Relaxed structures from a DFT study of Ir on Ta's site in Ta (Im-3m)

They can include metastable forms and reference structures, such as a clean host or a free molecule. Learned potentials proposed many of the starting structures, and made any amorphous part.

A periodic cell (IrTa127), relaxed in PBEsol:
128
Lattice="0 13.1224 0 13.1224 0 0 0 0 -13.1224" pbc="T T T"
Ta 3.274 0 -13.117
Ta 9.849 0 -13.117
Ta 0.001 3.274 -13.117
Ta 3.273 3.272 -13.116
Ta 6.562 3.276 -13.119
Ta 9.851 3.272 -13.115
Ta 3.276 6.561 -13.119
Ta 9.847 6.562 -13.119
Ta 0.001 9.849 -13.117
Ta 6.562 9.847 -13.119
Ta 3.273 9.851 -13.116
Ta 9.851 9.851 -13.116
Ta 1.619 1.619 -11.462
Ta 4.91 1.639 -11.482
Ta 8.213 1.639 -11.482
Ta 11.505 1.618 -11.462
Ta 1.639 4.91 -11.482
Ta 4.921 4.921 -11.484
Ta 8.203 4.921 -11.484
Ta 11.485 4.91 -11.482
Ta 1.639 8.213 -11.482
Ta 4.921 8.202 -11.484
Ta 8.203 8.202 -11.484
Ta 11.485 8.213 -11.482
Ta 1.619 11.505 -11.462
Ta 4.91 11.484 -11.482
Ta 8.213 11.484 -11.482
Ta 11.505 11.505 -11.462
Ir 0.001 0.001 -9.844
Ta 3.304 0 -9.844
Ta 6.562 0 -9.844
Ta 9.82 0 -9.844
Ta 0.001 3.304 -9.844
Ta 3.274 3.274 -9.844
Ta 6.562 3.279 -9.844
Ta 9.849 3.274 -9.844
Ta 0 6.562 -9.844
Ta 3.279 6.562 -9.844
Ta 6.562 6.561 -9.844
Ta 9.845 6.562 -9.844
Ta 0.001 9.819 -9.844
Ta 3.274 9.849 -9.844
Ta 6.562 9.844 -9.844
Ta 9.849 9.849 -9.844
Ta 1.619 1.618 -8.226
Ta 4.91 1.639 -8.205
Ta 8.213 1.639 -8.205
Ta 11.505 1.618 -8.225
Ta 1.639 4.91 -8.205
Ta 4.921 4.921 -8.203
Ta 8.203 4.921 -8.203
Ta 11.485 4.91 -8.205
Ta 1.639 8.213 -8.205
Ta 4.921 8.202 -8.203
Ta 8.203 8.202 -8.203
Ta 11.485 8.213 -8.205
Ta 1.619 11.505 -8.225
Ta 4.91 11.484 -8.205
Ta 8.213 11.484 -8.205
Ta 11.505 11.505 -8.225
Ta 3.274 0 -6.57
Ta 6.562 0 -6.565
Ta 9.849 0 -6.57
Ta 0.001 3.274 -6.57
Ta 3.272 3.272 -6.572
Ta 6.562 3.276 -6.568
Ta 9.851 3.272 -6.572
Ta 0 6.561 -6.565
Ta 3.276 6.562 -6.568
Ta 6.562 6.562 -6.562
Ta 9.847 6.561 -6.568
Ta 0.001 9.849 -6.57
Ta 6.562 9.847 -6.568
Ta 3.273 9.851 -6.572
Ta 9.851 9.851 -6.572
Ta 0.001 0 -6.54
Ta 1.639 1.639 -4.934
Ta 4.921 1.641 -4.923
Ta 8.203 1.641 -4.923
Ta 11.485 1.639 -4.934
Ta 1.641 4.921 -4.923
Ta 4.922 4.921 -4.923
Ta 8.202 4.921 -4.923
Ta 11.482 4.921 -4.923
Ta 1.641 8.202 -4.923
Ta 4.922 8.202 -4.923
Ta 8.202 8.202 -4.923
Ta 11.482 8.202 -4.923
Ta 1.639 11.484 -4.934
Ta 4.921 11.482 -4.923
Ta 8.203 11.482 -4.923
Ta 11.485 11.484 -4.934
Ta 0.001 0 -3.282
Ta 3.279 0 -3.282
Ta 6.562 0 -3.282
Ta 9.844 0 -3.283
Ta 0.001 3.279 -3.282
Ta 3.276 3.276 -3.282
Ta 6.562 3.282 -3.282
Ta 9.847 3.276 -3.282
Ta 0.001 6.561 -3.283
Ta 3.282 6.562 -3.282
Ta 6.562 6.561 -3.283
Ta 9.841 6.561 -3.282
Ta 0.001 9.844 -3.282
Ta 3.276 9.847 -3.282
Ta 6.562 9.841 -3.282
Ta 9.847 9.847 -3.283
Ta 1.639 1.639 -1.631
Ta 4.921 1.641 -1.642
Ta 8.203 1.641 -1.642
Ta 11.485 1.639 -1.631
Ta 1.641 4.921 -1.642
Ta 4.922 4.921 -1.642
Ta 8.202 4.921 -1.642
Ta 11.482 4.921 -1.642
Ta 1.641 8.202 -1.642
Ta 4.922 8.202 -1.642
Ta 8.202 8.202 -1.642
Ta 11.482 8.202 -1.642
Ta 1.639 11.484 -1.631
Ta 4.921 11.482 -1.642
Ta 8.203 11.482 -1.642
Ta 11.484 11.484 -1.631
Ta 0.001 0 -0.025
Ta 6.562 0 0
Ta 0.001 6.561 0
Ta 6.562 6.562 -0.003
